Relaxed surfaces of Nb4GaC3 (P63/mmc)

Miller indices refer to the conventional cell with roughly a = 3.2 Å, c = 24.0 Å. A slab's termination, or an adsorbate's site, needn't be the most stable one. Unless it was free, the lattice is the bulk crystal's, which may come from another functional.

A (10-10) slab (24 C, 8 Ga and 32 Nb atoms), relaxed in r2SCAN with the first 40 atoms held:
64
Lattice="3.1535 0 0 0 23.9325 0 0 0 30.2557" pbc="T T F"
Nb 1.577 1.338 11.942
Nb 1.577 10.628 11.942
C 1.577 14.589 11.942
C 1.577 21.31 11.942
C 0 2.622 12.852
C 0 9.344 12.852
Nb 0 13.304 12.852
Ga 0 17.949 12.852
Nb 0 22.594 12.852
C 1.577 0 13.762
Nb 1.577 3.796 13.762
Nb 1.577 8.17 13.762
C 1.577 11.966 13.762
Nb 1.577 15.762 13.762
Nb 1.577 20.137 13.762
Nb 0 1.338 14.673
Ga 0 5.983 14.673
Nb 0 10.628 14.673
C 0 14.589 14.673
C 0 21.31 14.673
C 1.577 2.622 15.583
C 1.577 9.344 15.583
Nb 1.577 13.304 15.583
Ga 1.577 17.949 15.583
Nb 1.577 22.594 15.583
C 0 0 16.493
Nb 0 3.796 16.493
Nb 0 8.17 16.493
C 0 11.966 16.493
Nb 0 15.762 16.493
Nb 0 20.137 16.493
Nb 1.577 1.338 17.404
Ga 1.577 5.983 17.404
Nb 1.577 10.628 17.404
C 1.577 14.589 17.404
C 1.577 21.31 17.404
C 0 2.622 18.314
C 0 9.344 18.314
Nb 0 13.304 18.314
Nb 0 22.594 18.314
Ga 0 17.949 7.539
Nb 1.577 15.829 8.529
Nb 1.577 20.069 8.529
C 0 14.535 9.144
C 0 21.364 9.144
Nb 1.577 13.306 10.238
Ga 1.577 17.949 10.204
Nb 1.577 22.592 10.238
C 0 0.079 10.963
C 0 11.887 10.963
Nb 0 15.769 11.068
Nb 0 20.13 11.068
Nb 1.577 3.803 19.187
Nb 1.577 8.163 19.187
C 1.577 12.045 19.293
C 1.577 23.854 19.293
Nb 0 1.34 20.017
Nb 0 10.626 20.017
Ga 0 5.983 20.052
C 1.577 2.568 21.111
C 1.577 9.398 21.111
Nb 0 3.863 21.727
Nb 0 8.103 21.727
Ga 1.577 5.983 22.716

A (10-11) slab (24 C, 8 Ga and 32 Nb atoms), relaxed in r2SCAN with the first 40 atoms held:
64
Lattice="3.1535 0 0 1.5767 24.0879 0 0 0 30.3602" pbc="T T F"
Ga 1.577 17.318 11.664
C 3.153 11.27 11.89
Nb 1.577 21.933 12.191
Nb 3.153 15.041 12.321
C 3.153 1.78 12.64
Nb 1.577 9.837 12.643
Nb 3.153 19.387 12.817
C 1.577 13.772 13.092
C 3.153 23.159 13.247
C 3.153 8.458 13.402
Nb 1.577 2.843 13.678
Nb 3.153 12.393 13.851
C 1.577 20.45 13.854
Nb 1.577 7.189 14.173
Nb 3.153 0.297 14.303
Ga 3.153 17.008 14.378
C 1.577 10.96 14.604
Ga 3.153 4.912 14.83
Nb 3.153 21.623 14.904
Nb 1.577 14.732 15.034
C 1.577 1.47 15.353
Nb 3.153 9.528 15.357
Nb 1.577 19.078 15.53
C 3.153 13.462 15.806
C 1.577 22.849 15.961
C 1.577 8.148 16.115
Nb 3.153 2.533 16.391
Nb 1.577 12.083 16.565
C 3.153 20.141 16.568
Nb 3.153 6.879 16.887
Nb 3.153 24.076 17.017
Ga 1.577 16.698 17.091
C 3.153 10.651 17.317
Ga 1.577 4.603 17.543
Nb 1.577 21.313 17.618
Nb 3.153 14.422 17.748
C 3.153 1.16 18.067
Nb 1.577 9.218 18.07
C 1.577 13.153 18.519
C 3.153 22.54 18.674
Nb 3.153 19.994 7.672
C 1.577 21.146 8.38
Ga 3.153 17.495 8.927
Nb 3.153 22.234 9.619
Nb 1.577 15.32 9.786
Nb 1.577 19.668 10.122
C 3.153 14 10.279
C 1.577 23.506 10.513
C 3.153 20.774 11.149
Nb 1.577 12.7 11.265
Nb 1.577 0.461 11.685
C 3.153 7.873 18.828
Nb 1.577 2.243 19.061
Nb 3.153 11.649 19.158
Nb 1.577 6.573 19.551
Nb 1.577 23.815 19.619
C 1.577 10.366 20.07
Ga 3.153 4.311 20.162
Nb 3.153 8.908 20.673
C 1.577 0.815 20.848
Nb 3.153 2.03 21.602
C 1.577 7.561 21.619
Nb 3.153 6.21 22.073
Ga 1.577 4.006 22.837

A (0001) slab (6 C, 2 Ga and 8 Nb atoms), relaxed in r2SCAN with the first 9 atoms held:
16
Lattice="3.1535 0 0 -1.5767 2.731 0 0 0 36.5254" pbc="T T F"
Nb 1.577 0.91 12.035
C 0 0 13.373
Nb 0 1.821 14.711
C 1.577 0.91 15.995
Nb 0 0 17.169
Ga 0 1.821 19.356
Nb 0 0 21.543
C 1.577 0.91 22.717
Nb 0 1.821 24.001
Ga 1.577 0.91 7.37
Nb 0 0 9.58
C 0 1.821 10.749
C 0 0 25.324
Nb 1.577 0.91 26.665
C 0 1.821 27.985
Nb 0 0 29.106

A (10-12) slab (24 C, 8 Ga and 32 Nb atoms), relaxed in r2SCAN with the first 38 atoms held:
64
Lattice="3.1535 0 0 0 24.5479 0 0 0 29.7819" pbc="T T F"
Nb 0 14.152 11.742
C 0 7.489 12.089
Nb 0 23.827 12.082
C 1.577 12.805 12.368
Nb 1.577 21.015 12.374
Nb 1.577 6.143 12.715
Nb 0 18.416 12.715
Nb 0 11.35 12.97
Ga 0 3.808 13.116
C 1.577 0.328 13.256
C 1.577 9.843 13.56
C 0 22.117 13.56
C 1.577 19.358 13.864
Ga 0 15.879 14.003
Nb 0 8.336 14.149
Nb 0 1.27 14.404
Nb 1.577 13.544 14.404
Nb 1.577 23.219 14.745
C 1.577 6.882 14.751
C 0 12.197 15.031
Nb 0 20.408 15.037
Nb 0 5.535 15.378
Nb 1.577 17.809 15.378
Nb 1.577 10.743 15.632
Ga 1.577 3.2 15.778
C 0 24.269 15.918
C 0 9.236 16.222
C 1.577 21.51 16.222
C 0 18.751 16.526
Ga 1.577 15.271 16.666
Nb 1.577 7.729 16.812
Nb 1.577 0.663 17.067
Nb 0 12.936 17.067
C 0 6.274 17.414
Nb 0 22.612 17.407
C 1.577 11.59 17.693
Nb 1.577 19.8 17.7
Nb 1.577 4.927 18.04
Nb 0 19.616 7.665
C 1.577 20.688 8.501
Ga 0 16.982 8.611
Nb 1.577 14.707 9.254
C 0 13.34 9.595
Nb 0 21.639 9.853
Nb 1.577 19.029 10.059
Nb 1.577 11.929 10.426
C 0 10.421 10.861
C 1.577 22.832 10.852
C 0 19.998 11.205
Ga 1.577 16.529 11.28
Nb 1.577 9.052 11.625
Nb 0 10.027 18.157
Ga 0 2.55 18.502
C 1.577 23.629 18.577
C 1.577 8.658 18.921
C 0 20.795 18.93
Nb 0 7.15 19.356
Nb 0 0.05 19.723
Nb 1.577 21.988 19.929
C 1.577 5.739 20.187
Nb 0 4.372 20.528
Ga 1.577 2.097 21.171
C 0 22.939 21.281
Nb 1.577 24.01 22.117

A (20-21) slab (48 C, 16 Ga and 64 Nb atoms), relaxed in r2SCAN with the first 81 atoms held:
128
Lattice="3.1535 0 0 1.5767 47.9429 0 0 0 30.4578" pbc="T T F"
C 1.577 47.632 11.696
Ga 1.577 17.661 11.81
Nb 3.153 34.297 11.847
Nb 3.153 3.479 11.912
Nb 1.577 22.298 12.074
C 3.153 38.251 12.073
C 1.577 26.252 12.3
C 3.153 11.636 12.378
C 3.153 44.962 12.456
Nb 3.153 15.425 12.594
Nb 1.577 0.973 12.681
C 1.577 32.963 12.683
Nb 3.153 19.793 12.843
Ga 1.577 5.61 12.946
Nb 1.577 36.917 12.908
C 3.153 23.583 13.059
Nb 1.577 10.248 13.21
Ga 1.577 41.555 13.173
Nb 3.153 27.372 13.276
C 1.577 14.202 13.436
Nb 1.577 46.192 13.438
Nb 3.153 31.74 13.525
C 3.153 2.203 13.663
C 3.153 35.529 13.741
C 1.577 20.913 13.819
C 3.153 8.914 14.046
Nb 1.577 24.867 14.044
Nb 3.153 39.319 13.957
Nb 3.153 43.686 14.206
Nb 3.153 12.868 14.272
Ga 1.577 29.504 14.309
C 3.153 47.476 14.423
Ga 3.153 17.505 14.536
Nb 1.577 3.323 14.639
Nb 1.577 34.142 14.574
Nb 3.153 22.143 14.801
C 1.577 38.096 14.799
Nb 1.577 7.69 14.888
C 3.153 26.097 15.026
C 1.577 11.48 15.104
C 1.577 44.806 15.182
Nb 1.577 15.27 15.321
Nb 3.153 0.817 15.408
C 3.153 32.808 15.409
Nb 1.577 19.637 15.57
Nb 3.153 36.762 15.635
Ga 3.153 5.455 15.672
C 1.577 23.427 15.786
Nb 3.153 10.092 15.937
Ga 3.153 41.399 15.9
Nb 1.577 27.217 16.002
C 3.153 14.046 16.163
Nb 3.153 46.037 16.164
Nb 1.577 31.584 16.251
C 1.577 2.048 16.39
C 3.153 20.757 16.545
C 1.577 35.374 16.468
Nb 1.577 39.164 16.684
C 1.577 8.758 16.773
Nb 3.153 24.711 16.771
Nb 1.577 43.531 16.933
Nb 1.577 12.712 16.998
Ga 3.153 29.349 17.036
C 1.577 47.321 17.149
Ga 1.577 17.35 17.263
Nb 3.153 33.986 17.3
Nb 3.153 3.168 17.365
Nb 1.577 21.987 17.527
C 3.153 37.94 17.526
Nb 3.153 7.535 17.615
C 3.153 11.325 17.831
C 1.577 25.941 17.753
C 3.153 44.651 17.909
Nb 3.153 15.114 18.047
Nb 1.577 0.662 18.134
C 1.577 32.652 18.136
Ga 1.577 5.299 18.399
Nb 1.577 36.606 18.362
C 3.153 23.271 18.513
Nb 1.577 9.937 18.664
Nb 3.153 27.061 18.729
Nb 3.153 20.108 7.671
Ga 1.577 41.853 7.872
C 1.577 21.298 8.314
Nb 3.153 39.681 8.737
Nb 3.153 43.915 8.985
Ga 3.153 17.685 9.058
C 1.577 38.354 9.277
Nb 3.153 22.454 9.488
C 1.577 45.169 9.669
Nb 1.577 15.566 10.046
Nb 1.577 19.921 10.136
C 1.577 23.775 10.31
Nb 3.153 37.066 10.299
Ga 3.153 41.701 10.528
C 3.153 14.275 10.613
Nb 3.153 46.338 10.835
C 1.577 35.609 10.941
C 1.577 2.521 11.143
C 3.153 21.082 11.099
Nb 1.577 39.478 11.269
Nb 3.153 24.881 11.421
Nb 1.577 43.822 11.522
Nb 1.577 13.03 11.669
Nb 1.577 45.994 18.756
Nb 3.153 31.423 18.942
C 1.577 13.965 18.953
C 3.153 1.895 19.14
C 3.153 35.294 19.267
Nb 1.577 24.59 19.389
C 3.153 8.625 19.498
Nb 3.153 12.459 19.601
Ga 1.577 29.199 19.693
Nb 1.577 33.837 19.909
C 3.153 47.142 19.934
Nb 1.577 3.015 20.088
Nb 1.577 7.372 20.33
C 1.577 11.219 20.572
C 3.153 25.731 20.574
Nb 3.153 0.399 20.657
C 3.153 32.55 20.932
Ga 3.153 5.062 21.166
Nb 3.153 9.823 21.245
Nb 1.577 26.99 21.259
Nb 1.577 31.226 21.477
C 1.577 8.547 22.287
Ga 3.153 29.057 22.356
Nb 3.153 7.299 22.809
